Relaxed surfaces of Li8AuF39Ag32 (P4)

Miller indices refer to the conventional cell with roughly a = 10.6 Å, c = 9.4 Å. A slab's termination, or an adsorbate's site, needn't be the most stable one. Unless it was free, the lattice is the bulk crystal's, which may come from another functional.

A (001) slab (64 Ag, 2 Au, 78 F and 16 Li atoms), relaxed in r2SCAN with the first 80 atoms held:
160
Lattice="10.5174 0 0 0 10.5174 0 0 0 31.5781" pbc="T T F"
Ag 2.033 1.418 12.116
Ag 9.1 2.033 12.116
Ag 1.418 8.485 12.116
Ag 8.485 9.1 12.116
F 0 0 12.183
Li 5.259 0 12.16
Li 0 5.259 12.16
F 4.721 1.925 12.339
F 8.593 4.721 12.339
F 1.925 5.796 12.339
F 5.796 8.593 12.339
F 7.167 0.57 12.385
F 0.57 3.35 12.385
F 9.948 7.167 12.385
F 3.35 9.948 12.385
Ag 6.637 3.273 12.501
Ag 3.273 3.88 12.501
Ag 7.245 6.637 12.501
Ag 3.88 7.245 12.501
F 5.259 5.259 12.556
Li 0 0 14.056
F 1.811 0.766 14.519
F 9.752 1.811 14.519
Li 5.259 5.259 14.543
F 0.766 8.706 14.519
F 8.706 9.752 14.519
Ag 7.276 1.319 14.675
Ag 3.767 1.911 14.672
Ag 1.319 3.242 14.675
F 5.505 3.31 14.749
Ag 8.607 3.767 14.672
F 3.31 5.013 14.749
F 7.207 5.505 14.749
Ag 1.911 6.75 14.672
F 5.013 7.207 14.749
Ag 9.199 7.276 14.675
Ag 6.75 8.607 14.672
Ag 3.242 9.199 14.675
F 5.259 0 14.899
F 0 5.259 14.899
Au 0 0 16.679
Li 5.259 0 16.868
Ag 6.552 3.227 16.897
Ag 3.227 3.965 16.897
Li 0 5.259 16.868
Ag 7.29 6.552 16.897
Ag 3.965 7.29 16.897
F 7.077 0.733 17.017
F 0.733 3.44 17.017
F 9.784 7.077 17.017
F 3.44 9.784 17.017
Ag 2.245 1.33 17.226
F 4.56 1.856 17.188
Ag 9.187 2.245 17.226
F 8.661 4.56 17.188
F 1.856 5.958 17.188
Ag 1.33 8.273 17.226
F 5.958 8.661 17.188
Ag 8.273 9.187 17.226
F 5.259 5.259 17.265
Li 5.259 5.259 19.221
F 1.944 0.32 19.441
Ag 7.206 1.467 19.417
F 10.197 1.944 19.441
Ag 1.467 3.312 19.417
Ag 9.051 7.206 19.417
F 0.32 8.573 19.441
Ag 3.312 9.051 19.417
F 8.573 10.197 19.441
Ag 3.98 2.035 19.526
F 6.053 3.438 19.452
Ag 8.483 3.98 19.526
F 3.438 4.464 19.452
F 7.08 6.053 19.452
Ag 2.035 6.537 19.526
F 4.464 7.08 19.452
Ag 6.537 8.483 19.526
Li 0 0 19.656
F 5.259 0 19.672
F 0 5.259 19.672
Au 0 0 5.666
F 5.259 5.259 7.163
Ag 1.971 0.293 7.469
Ag 10.225 1.971 7.469
Ag 0.293 8.547 7.469
Ag 8.547 10.225 7.469
F 6.777 1.216 7.706
F 3.89 1.532 7.713
Ag 6.638 3.473 7.71
F 1.216 3.741 7.706
Ag 3.473 3.88 7.71
F 8.985 3.89 7.713
F 1.532 6.627 7.713
Ag 7.044 6.638 7.71
F 9.302 6.777 7.706
Ag 3.88 7.044 7.71
F 6.627 8.985 7.713
F 3.741 9.302 7.706
Li 5.259 0 7.918
Li 0 5.259 7.918
F 1.883 0.528 9.869
F 9.989 1.883 9.869
F 0.528 8.634 9.869
F 8.634 9.989 9.869
Ag 7.257 1.418 10.05
Ag 3.953 2.052 10.02
Ag 1.418 3.261 10.05
Ag 8.465 3.953 10.02
Ag 2.052 6.565 10.02
Ag 9.099 7.257 10.05
Ag 6.565 8.465 10.02
Ag 3.261 9.099 10.05
F 5.259 0 10.065
F 5.911 3.451 10.102
F 3.451 4.606 10.102
F 0 5.259 10.065
F 7.066 5.911 10.102
F 4.606 7.066 10.102
Li 0 0 10.19
Li 5.259 5.259 10.436
Ag 1.97 1.44 21.678
Ag 9.077 1.97 21.678
Ag 1.44 8.547 21.678
Ag 8.547 9.077 21.678
F 0 0 21.846
Li 5.259 0 21.759
F 7.24 0.479 21.779
F 4.821 1.981 21.753
F 0.479 3.277 21.779
F 8.537 4.821 21.753
Li 0 5.259 21.759
F 1.981 5.696 21.753
F 10.039 7.24 21.779
F 5.696 8.537 21.753
F 3.277 10.039 21.779
Ag 6.679 3.345 21.96
Ag 3.345 3.839 21.96
Ag 7.173 6.679 21.96
Ag 3.839 7.173 21.96
F 5.259 5.259 22.168
Li 0 0 23.917
F 5.259 0 23.928
F 0 5.259 23.928
Ag 7.196 1.39 24.043
Ag 1.39 3.321 24.043
Ag 9.127 7.196 24.043
Ag 3.321 9.127 24.043
Ag 3.786 1.905 24.101
Ag 8.612 3.786 24.101
Li 5.259 5.259 24.141
Ag 1.905 6.731 24.101
Ag 6.731 8.612 24.101
F 1.964 0.641 24.167
F 9.876 1.964 24.167
F 0.641 8.553 24.167
F 8.553 9.876 24.167
F 5.579 3.183 24.279
F 3.183 4.938 24.279
F 7.335 5.579 24.279
F 4.938 7.335 24.279

A (001) slab (64 Ag, 2 Au, 78 F and 16 Li atoms), relaxed in r2SCAN with the first 80 atoms held:
160
Lattice="10.5174 0 0 0 10.5174 0 0 0 31.8594" pbc="T T F"
Li 5.259 5.259 12.365
F 1.944 0.32 12.585
Ag 7.206 1.467 12.561
F 10.197 1.944 12.585
Ag 1.467 3.312 12.561
F 6.053 3.438 12.596
F 3.438 4.464 12.596
F 7.08 6.053 12.596
F 4.464 7.08 12.596
Ag 9.051 7.206 12.561
F 0.32 8.573 12.585
Ag 3.312 9.051 12.561
F 8.573 10.197 12.585
Ag 3.98 2.035 12.67
Ag 8.483 3.98 12.67
Ag 2.035 6.537 12.67
Ag 6.537 8.483 12.67
Li 0 0 12.8
F 5.259 0 12.817
F 0 5.259 12.817
Ag 2.033 1.418 14.74
Ag 9.1 2.033 14.74
Ag 1.418 8.485 14.74
Ag 8.485 9.1 14.74
F 0 0 14.806
Li 5.259 0 14.783
Li 0 5.259 14.783
F 7.167 0.57 15.008
F 4.721 1.925 14.962
F 0.57 3.35 15.008
F 8.593 4.721 14.962
F 1.925 5.796 14.962
F 9.948 7.167 15.008
F 5.796 8.593 14.962
F 3.35 9.948 15.008
Ag 6.637 3.273 15.125
Ag 3.273 3.88 15.125
Ag 7.245 6.637 15.125
Ag 3.88 7.245 15.125
F 5.259 5.259 15.18
Li 0 0 16.679
F 1.811 0.766 17.143
F 9.752 1.811 17.143
F 0.766 8.706 17.143
F 8.706 9.752 17.143
Li 5.259 5.259 17.166
Ag 7.276 1.319 17.298
Ag 3.767 1.911 17.295
Ag 1.319 3.242 17.298
Ag 8.607 3.767 17.295
Ag 1.911 6.75 17.295
Ag 9.199 7.276 17.298
Ag 6.75 8.607 17.295
Ag 3.242 9.199 17.298
F 5.505 3.31 17.372
F 3.31 5.013 17.372
F 7.207 5.505 17.372
F 5.013 7.207 17.372
F 5.259 0 17.522
F 0 5.259 17.522
Au 0 0 19.303
Li 5.259 0 19.492
Ag 6.552 3.227 19.521
Ag 3.227 3.965 19.521
Li 0 5.259 19.492
Ag 7.29 6.552 19.521
Ag 3.965 7.29 19.521
F 7.077 0.733 19.641
F 0.733 3.44 19.641
F 9.784 7.077 19.641
F 3.44 9.784 19.641
Ag 2.245 1.33 19.85
F 4.56 1.856 19.811
Ag 9.187 2.245 19.85
F 8.661 4.56 19.811
F 1.856 5.958 19.811
Ag 1.33 8.273 19.85
F 5.958 8.661 19.811
Ag 8.273 9.187 19.85
F 5.259 5.259 19.888
Li 0 0 6.547
F 1.739 1.026 6.933
F 9.491 1.739 6.933
F 1.026 8.778 6.933
F 8.778 9.491 6.933
Ag 3.657 1.945 7.824
Ag 8.572 3.657 7.824
Ag 1.945 6.86 7.824
Ag 6.86 8.572 7.824
F 5.384 3.286 7.921
F 3.286 5.133 7.921
Li 5.259 5.259 7.892
F 7.231 5.384 7.921
F 5.133 7.231 7.921
F 5.259 0 8.064
Ag 7.664 0.897 8.086
Ag 0.897 2.853 8.086
F 0 5.259 8.064
Ag 9.62 7.664 8.086
Ag 2.853 9.62 8.086
Au 0 0 9.247
Li 5.259 0 9.998
Ag 6.504 3.205 9.957
Ag 3.205 4.014 9.957
Li 0 5.259 9.998
Ag 7.313 6.504 9.957
Ag 4.014 7.313 9.957
F 6.979 0.769 10.255
F 4.404 1.855 10.319
F 0.769 3.539 10.255
F 8.663 4.404 10.319
F 1.855 6.113 10.319
F 9.748 6.979 10.255
F 6.113 8.663 10.319
F 3.539 9.748 10.255
Ag 2.13 1.252 10.368
Ag 9.266 2.13 10.368
F 5.259 5.259 10.372
Ag 1.252 8.388 10.368
Ag 8.388 9.266 10.368
Li 5.259 5.259 21.932
F 1.952 0.374 22.042
F 10.144 1.952 22.042
F 5.994 3.343 21.954
F 3.343 4.524 21.954
F 7.174 5.994 21.954
F 4.524 7.174 21.954
F 0.374 8.565 22.042
F 8.565 10.144 22.042
Ag 7.226 1.435 22.083
Ag 1.435 3.291 22.083
Ag 9.082 7.226 22.083
Ag 3.291 9.082 22.083
Ag 3.949 1.991 22.206
Ag 8.526 3.949 22.206
Ag 1.991 6.569 22.206
Ag 6.569 8.526 22.206
Li 0 0 22.299
F 5.259 0 22.442
F 0 5.259 22.442
F 5.259 5.259 24.111
F 0 0 24.241
Ag 1.917 1.451 24.331
Ag 9.067 1.917 24.331
Ag 1.451 8.601 24.331
Ag 8.601 9.067 24.331
Li 5.259 0 24.373
Ag 6.705 3.359 24.415
Ag 3.359 3.813 24.415
Li 0 5.259 24.373
Ag 7.159 6.705 24.415
Ag 3.813 7.159 24.415
F 7.326 0.436 24.556
F 4.844 2.064 24.557
F 0.436 3.191 24.556
F 8.453 4.844 24.557
F 2.064 5.673 24.557
F 10.081 7.326 24.556
F 5.673 8.453 24.557
F 3.191 10.081 24.556

A (101) slab (64 Ag, 2 Au, 78 F and 16 Li atoms), relaxed in r2SCAN with the first 64 atoms held:
160
Lattice="10.5174 0 0 0 14.1588 0 0 0 28.7132" pbc="T T F"
Ag 3.312 2.177 11.538
Ag 8.607 9.234 11.55
F 0.32 1.839 11.876
Ag 1.319 8.846 11.905
F 5.505 8.946 11.914
Ag 6.537 1.828 11.999
F 7.167 5.328 11.993
F 1.856 12.546 11.953
F 0 4.77 12.224
Li 5.259 4.754 12.207
Li 0 11.813 12.184
F 5.259 12.078 12.478
F 9.752 7.679 12.747
Ag 9.051 0.807 12.773
F 3.35 4.482 12.755
Ag 3.767 7.855 12.793
F 4.464 0.736 12.883
F 8.661 11.507 12.889
Ag 8.485 3.672 13.123
Ag 3.227 10.872 13.071
Ag 7.276 7.417 13.192
Ag 2.035 0.383 13.302
F 1.811 6.903 13.447
Ag 1.418 3.215 13.535
F 0.733 10.562 13.512
F 5.796 3.444 13.628
Li 0 6.024 13.615
Ag 6.552 10.323 13.565
F 7.08 14.132 13.571
Li 5.259 13.388 13.931
F 5.259 6.588 14.241
F 0 13.69 14.266
F 8.706 5.765 14.472
Ag 9.187 9.814 14.467
F 9.948 2.416 14.617
F 3.438 12.952 14.634
Ag 3.88 2.552 14.651
F 4.56 9.499 14.699
Ag 3.242 5.458 14.958
Ag 8.483 12.642 15.014
Ag 7.245 2.101 15.058
Ag 2.245 9.134 15.079
F 0.766 4.989 15.172
F 7.077 8.551 15.324
F 6.053 12.19 15.322
Ag 6.75 5.017 15.352
Ag 1.467 12.073 15.38
F 1.925 1.367 15.501
Au 0 7.78 15.564
Li 0 0.848 15.727
Li 5.259 7.907 15.704
F 5.259 1.114 16.022
F 8.593 0.569 16.221
Ag 9.199 4.03 16.245
F 5.013 4.029 16.346
F 3.44 7.462 16.306
F 10.197 11.073 16.314
Ag 3.98 11.197 16.316
Ag 1.911 3.638 16.595
Ag 7.206 10.702 16.616
Ag 3.273 0.053 16.904
Ag 8.273 7.158 16.861
F 5.958 6.742 17.184
F 0.57 13.74 17.172
F 8.624 11.433 7.301
F 5.419 0.068 7.427
F 5.382 11.161 7.389
F 1.527 12.366 7.368
F 10.259 6.899 7.528
Ag 7.06 12.881 7.571
Au 0.148 0 7.685
Ag 3.55 13.155 7.678
Ag 3.532 10.226 7.843
Ag 8.275 6.441 7.917
Ag 9.776 2.486 7.999
Ag 7.216 9.667 8.028
F 4.096 2.667 8.052
Ag 1.983 2.061 8.203
F 7.351 2.383 8.201
F 6.294 5.893 8.25
F 3.11 6.534 8.192
Li 5.597 1.629 8.426
Ag 1.333 5.293 8.373
F 1.655 9.439 8.569
Li 0.176 8.299 8.691
Ag 4.2 4.718 9.012
F 5.355 8.837 9.141
F 9.966 4.392 9.198
Ag 8.435 0.543 9.288
F 8.896 8.578 9.28
Ag 9.41 11.984 9.266
Ag 7.28 4.249 9.618
Ag 1.784 11.719 9.623
F 3.268 0.562 9.725
Ag 3.233 8.095 9.902
F 6.248 0.437 10.073
Ag 0.986 0.317 10.237
F 0.74 7.267 10.239
F 1.835 3.4 10.323
Ag 6.62 7.255 10.298
Li 5.427 10.097 10.497
F 7.197 10.693 10.471
Ag 9.17 6.247 10.678
F 3.63 10.579 10.676
Ag 4.241 12.998 10.662
Li 10.47 3.389 10.82
F 5.254 3.451 10.799
F 0.02 10.546 10.811
F 8.571 2.73 10.882
Ag 2.238 5.666 11.089
F 4.639 6.277 11.114
F 9.763 13.24 11.204
Ag 7.294 12.873 11.286
Li 5.157 2.514 17.339
Ag 6.593 13.797 17.315
F 1.728 9.701 17.481
F 5.219 9.79 17.644
F 6.988 2.665 17.703
Ag 0.157 6.143 17.679
Ag 4.051 5.616 17.836
Li 10.393 9.949 17.758
F 3.365 2.318 17.876
F 10.343 3.005 17.939
F 8.613 9.343 17.886
Ag 9.093 12.659 17.856
F 4.614 12.832 18.11
Ag 1.955 12.059 18.244
Ag 7.73 4.856 18.429
Ag 3.366 8.453 18.531
Ag 8.603 1.324 18.588
F 2.004 5.12 18.559
F 7.051 11.9 18.775
Ag 1.394 1.029 18.889
Ag 6.226 8.146 19.093
Li 5.326 11.03 19.164
F 10.359 11.136 19.247
Ag 8.919 7.469 19.632
F 3.511 10.856 19.62
F 9.929 14.145 19.723
Li 10.258 3.69 19.834
F 10.228 5.557 19.917
F 5.087 4.018 20.021
F 8.448 3.361 20.122
Ag 3.06 3.336 20.163
F 6.961 6.194 20.164
F 3.952 6.788 20.185
Ag 1.657 6.914 20.194
Ag 3.397 13.6 20.233
Ag 8.348 10.204 20.297
F 5.274 0.514 20.444
Ag 6.629 2.228 20.364
Ag 1.742 9.907 20.426
F 6.132 9.897 20.425
F 1.09 2.661 20.505
Ag 7.324 13.641 20.478
Li 5.317 5.692 20.623
Li 10.342 12.598 20.64
F 0.09 8.542 20.797
F 1.634 12.558 20.793
F 8.727 12.239 21.376

A (100) slab (64 Ag, 2 Au, 78 F and 16 Li atoms), relaxed in r2SCAN with the first 93 atoms held:
160
Lattice="9.4793 0 0 0 10.5174 0 0 0 35.0903" pbc="T T F"
Ag 0.137 1.319 11.908
Ag 2.36 6.552 11.894
Ag 7.443 6.637 11.939
F 7.326 0.57 12.017
Ag 4.879 1.467 11.978
F 0.211 5.505 11.977
F 2.479 0.733 12.107
F 4.914 6.053 12.104
Ag 0.134 8.607 12.434
Ag 7.443 3.273 12.547
Ag 2.36 3.227 12.632
Ag 4.988 8.483 12.646
F 4.914 3.438 13.131
F 2.65 8.661 13.226
F 7.28 8.593 13.388
F 0.211 3.31 13.679
F 0.361 0 13.925
Li 2.33 0 13.925
F 5.134 0 13.925
Li 7.101 0 13.925
Li 0.005 5.259 13.925
F 2.727 5.259 13.925
Li 4.683 5.259 13.925
F 7.498 5.259 13.925
F 0.211 7.207 14.171
F 7.28 1.925 14.463
F 2.65 1.856 14.624
F 4.914 7.08 14.72
Ag 4.988 2.035 15.204
Ag 2.36 7.29 15.219
Ag 7.443 7.245 15.304
Ag 0.134 1.911 15.417
F 4.914 4.464 15.746
F 2.479 9.784 15.744
F 7.326 9.948 15.834
Ag 7.443 3.88 15.911
F 0.211 5.013 15.874
Ag 4.879 9.051 15.872
Ag 0.137 9.199 15.942
Ag 2.36 3.965 15.957
Ag 2.688 1.33 16.939
Ag 4.988 6.537 17.149
F 4.903 0.32 17.24
Ag 7.057 1.418 17.151
F 7.28 5.796 17.259
F 2.65 5.958 17.328
Ag 0.134 6.75 17.273
F 9.461 0.766 17.373
Ag 4.879 3.312 17.717
Ag 7.057 8.485 17.766
Ag 0.137 3.242 17.865
Ag 2.688 8.273 17.853
F 9.461 8.706 18.418
F 2.479 3.44 18.451
F 7.326 3.35 18.614
F 4.903 8.573 18.864
Au 2.142 0 19.184
Li 5.118 0 19.184
F 7.124 0 19.184
Li 8.997 0 19.184
F 0.361 5.259 19.184
Li 2.33 5.259 19.184
F 5.134 5.259 19.184
Li 7.101 5.259 19.184
F 4.903 1.944 19.504
F 7.326 7.167 19.754
F 9.461 1.811 19.95
F 2.479 7.077 19.917
Ag 2.688 2.245 20.514
Ag 0.137 7.276 20.503
Ag 7.057 2.033 20.602
Ag 4.879 7.206 20.651
F 2.65 4.56 21.04
F 9.461 9.752 20.995
Ag 0.134 3.767 21.095
F 7.28 4.721 21.109
F 4.903 10.197 21.128
Ag 4.988 3.98 21.219
Ag 7.057 9.1 21.217
Ag 2.688 9.187 21.429
Ag 0.137 1.319 22.426
Ag 2.36 6.552 22.411
F 7.326 0.57 22.534
Ag 4.879 1.467 22.495
F 0.211 5.505 22.494
Ag 7.443 6.637 22.457
F 2.479 0.733 22.624
F 4.914 6.053 22.622
Ag 0.134 8.607 22.951
Ag 2.36 3.227 23.149
Ag 7.443 3.273 23.064
Ag 4.988 8.483 23.164
F 4.914 3.438 23.648
Ag 0.022 2.925 7.233
F 9.105 9.951 7.349
F 2.165 2.98 7.463
Ag 7.405 8.389 7.679
F 6.497 6.18 7.823
F 7.508 3.525 7.87
Ag 5.262 3.956 7.906
F 5.182 8.769 8.226
Au 1.502 9.433 8.299
F 3.658 5.443 8.533
Li 2.13 4.427 8.567
Li 7.903 5.29 8.632
F 0.372 5.155 8.706
Li 5.181 0.001 8.85
F 4.656 1.81 8.849
Ag 3.291 7.616 8.752
Li 8.747 0.238 8.99
F 6.979 0.29 8.961
Ag 2.448 1.359 9.255
F 0.068 1.81 9.487
F 8.077 7.097 9.724
Ag 0.823 7.223 9.779
Ag 5.585 6.767 9.866
Ag 6.834 2.316 9.974
F 2.457 3.634 10.284
F 7.005 4.632 10.436
F 9.242 9.755 10.512
Ag 0.014 3.753 10.646
Ag 4.647 4.072 10.729
Ag 6.951 9.14 10.739
F 4.773 10.133 10.685
Ag 2.517 9.276 10.84
F 7.283 8.575 23.818
F 2.671 8.736 23.776
F 0.195 3.308 24.114
Li 4.676 5.305 24.265
F 0.33 0.019 24.388
Li 2.274 0.045 24.444
F 7.403 5.226 24.429
Li 9.371 5.227 24.425
F 2.79 5.254 24.447
Li 7.128 10.468 24.414
F 5.185 10.492 24.494
F 0.2 7.146 24.715
F 7.325 1.821 25.033
F 2.644 1.816 25.095
F 4.943 6.951 25.251
Ag 5.01 2.059 25.711
Ag 2.463 7.384 25.682
Ag 7.324 7.233 25.863
Ag 0.221 2.02 25.969
Ag 7.259 3.694 26.398
F 0.01 4.788 26.393
Ag 4.797 8.953 26.408
F 7.393 9.547 26.363
Ag 2.108 4.079 26.546
F 2.237 9.756 26.458
Ag 0.07 9.535 26.572
F 4.062 3.405 27.328
Ag 0.185 6.861 27.277
Ag 2.703 1.332 27.444
F 6.683 5.616 27.419
Ag 4.522 5.907 27.572
Ag 6.85 1.036 27.697
F 4.812 0.258 27.757
F 2.394 6.359 27.834
F 9.003 1.215 27.888
